Relaxed surfaces of NbTiN2 (R-3m)

Miller indices refer to the conventional cell with roughly a = 3.1 Å, c = 15.0 Å. A slab's termination, or an adsorbate's site, needn't be the most stable one. Unless it was free, the lattice is the bulk crystal's, which may come from another functional.

A (10-14) slab (14 N, 7 Nb and 7 Ti atoms), relaxed in r2SCAN with the first 12 atoms held:
28
Lattice="3.0387 0 0 0 6.1515 0 0 0 27.8457" pbc="T T F"
N 0 0.106 11.713
Ti 1.519 1.575 11.761
N 0 3.043 11.81
Nb 1.519 4.65 11.761
Nb 0 0 13.923
N 1.519 1.608 13.875
Ti 0 3.076 13.923
N 1.519 4.544 13.971
N 0 3.109 16.036
Nb 1.519 1.501 16.084
Ti 1.519 4.577 16.084
N 0 6.045 16.133
N 0 3.262 7.231
N 0 0.084 7.445
Nb 1.519 1.714 7.586
Ti 1.519 4.699 7.558
Nb 0 3.097 9.525
N 1.519 4.724 9.539
Ti 0 0.074 9.617
N 1.519 1.512 9.668
N 1.519 4.64 18.177
Ti 0 6.078 18.229
N 1.519 1.427 18.307
Nb 0 3.055 18.321
Ti 1.519 1.453 20.288
Nb 1.519 4.437 20.26
N 0 6.068 20.401
N 0 2.889 20.615

A (10-14) slab (8 N, 4 Nb and 4 Ti atoms), relaxed in RPBE with the first 8 atoms held:
16
Lattice="3.0684 0 0 0 6.1954 0 0 0 21.4056" pbc="T T F"
Ti 0 0.058 9.613
Nb 0 3.156 9.613
N 1.534 4.767 9.57
N 1.534 1.546 9.656
N 0 0.091 11.75
Ti 1.534 1.578 11.793
N 0 3.065 11.836
Nb 1.534 4.676 11.793
N 0 3.257 7.265
N 0 0.077 7.423
Nb 1.534 1.699 7.589
Ti 1.534 4.71 7.555
Nb 0 6.133 13.816
Ti 0 3.122 13.85
N 1.534 1.559 13.983
N 1.534 4.574 14.141

A (10-14) slab (8 N, 4 Nb and 4 Ti atoms), relaxed in RPBE with the first 8 atoms held:
16
Lattice="3.0684 0 0 0 6.1954 0 0 0 21.4056" pbc="T T F"
N 0 3.257 6.015
N 0 0.077 6.173
Nb 1.534 1.699 6.339
Ti 1.534 4.71 6.305
N 1.534 4.767 8.32
Ti 0 0.058 8.363
N 1.534 1.546 8.406
Nb 0 3.156 8.363
N 0 0.123 10.509
Ti 1.534 1.571 10.532
N 0 3.104 10.611
Nb 1.534 4.734 10.675
Ti 0 3.128 12.625
Nb 0 6.124 12.607
N 1.534 1.572 12.721
N 1.534 4.573 12.968

A (10-14) slab with H added as an adsorbate (1 H, 16 N, 8 Nb and 8 Ti atoms), relaxed in RPBE with the first 16 atoms held:
33
Lattice="6.1368 0 0 0 6.1954 0 0 0 21.4056" pbc="T T F"
N 0 3.257 6.015
N 3.068 3.257 6.015
N 0 0.077 6.173
N 3.068 0.077 6.173
Nb 1.534 1.699 6.339
Nb 4.603 1.699 6.339
Ti 1.534 4.71 6.305
Ti 4.603 4.71 6.305
N 1.534 4.767 8.32
N 4.603 4.767 8.32
Ti 0 0.058 8.363
Ti 3.068 0.058 8.363
N 1.534 1.546 8.406
N 4.603 1.546 8.406
Nb 0 3.156 8.363
Nb 3.068 3.156 8.363
N 0 0.12 10.475
N 3.068 0.111 10.512
Ti 1.504 1.525 10.558
Ti 4.633 1.525 10.558
N 0 3.096 10.621
N 3.068 3.107 10.61
Nb 1.495 4.755 10.663
Nb 4.641 4.755 10.663
Ti 0 3.138 12.645
Ti 3.068 3.145 12.607
Nb 3.068 6.121 12.615
N 1.546 1.585 12.682
N 4.591 1.586 12.682
Nb 6.136 6.128 12.769
N 1.541 4.557 12.928
N 4.595 4.556 12.929
H 6.136 0.036 14.59

A (10-14) slab with H added as an adsorbate (1 H, 16 N, 8 Nb and 8 Ti atoms), relaxed in RPBE with the first 16 atoms held:
33
Lattice="6.1368 0 0 0 6.1954 0 0 0 21.4056" pbc="T T F"
N 0 3.257 6.015
N 3.068 3.257 6.015
N 0 0.077 6.173
N 3.068 0.077 6.173
Nb 1.534 1.699 6.339
Nb 4.603 1.699 6.339
Ti 1.534 4.71 6.305
Ti 4.603 4.71 6.305
N 1.534 4.767 8.32
N 4.603 4.767 8.32
Ti 0 0.058 8.363
Ti 3.068 0.058 8.363
N 1.534 1.546 8.406
N 4.603 1.546 8.406
Nb 0 3.156 8.363
Nb 3.068 3.156 8.363
N 0 0.111 10.504
N 3.068 0.135 10.51
Ti 1.565 1.61 10.549
Ti 4.572 1.61 10.549
N 0 3.111 10.613
N 3.068 3.095 10.595
Nb 1.576 4.718 10.669
Nb 4.561 4.718 10.669
Ti 0 3.143 12.631
Nb 0 6.116 12.583
Nb 3.068 6.14 12.614
N 1.51 1.561 12.659
N 4.627 1.561 12.659
Ti 3.068 3.173 12.854
N 1.531 4.581 12.945
N 4.606 4.581 12.945
H 3.068 2.883 14.59

A (10-14) slab (16 N, 8 Nb and 8 Ti atoms), relaxed in RPBE with the first 16 atoms held:
32
Lattice="6.1368 0 0 0 6.1954 0 0 0 21.4056" pbc="T T F"
N 0 3.257 6.015
N 3.068 3.257 6.015
N 0 0.077 6.173
N 3.068 0.077 6.173
Nb 1.534 1.699 6.339
Nb 4.603 1.699 6.339
Ti 1.534 4.71 6.305
Ti 4.603 4.71 6.305
N 1.534 4.767 8.32
N 4.603 4.767 8.32
Ti 0 0.058 8.363
Ti 3.068 0.058 8.363
N 1.534 1.546 8.406
N 4.603 1.546 8.406
Nb 0 3.156 8.363
Nb 3.068 3.156 8.363
N 0 0.129 10.504
N 3.069 0.129 10.504
Ti 1.534 1.569 10.518
Ti 4.603 1.569 10.519
N 0 3.107 10.611
N 3.069 3.107 10.611
Nb 1.534 4.743 10.667
Nb 4.602 4.743 10.668
Ti 0 3.138 12.617
Ti 3.068 3.139 12.618
Nb 0.002 6.115 12.6
Nb 3.065 6.116 12.6
N 1.534 1.574 12.701
N 4.603 1.572 12.7
N 1.534 4.568 12.963
N 4.602 4.571 12.961
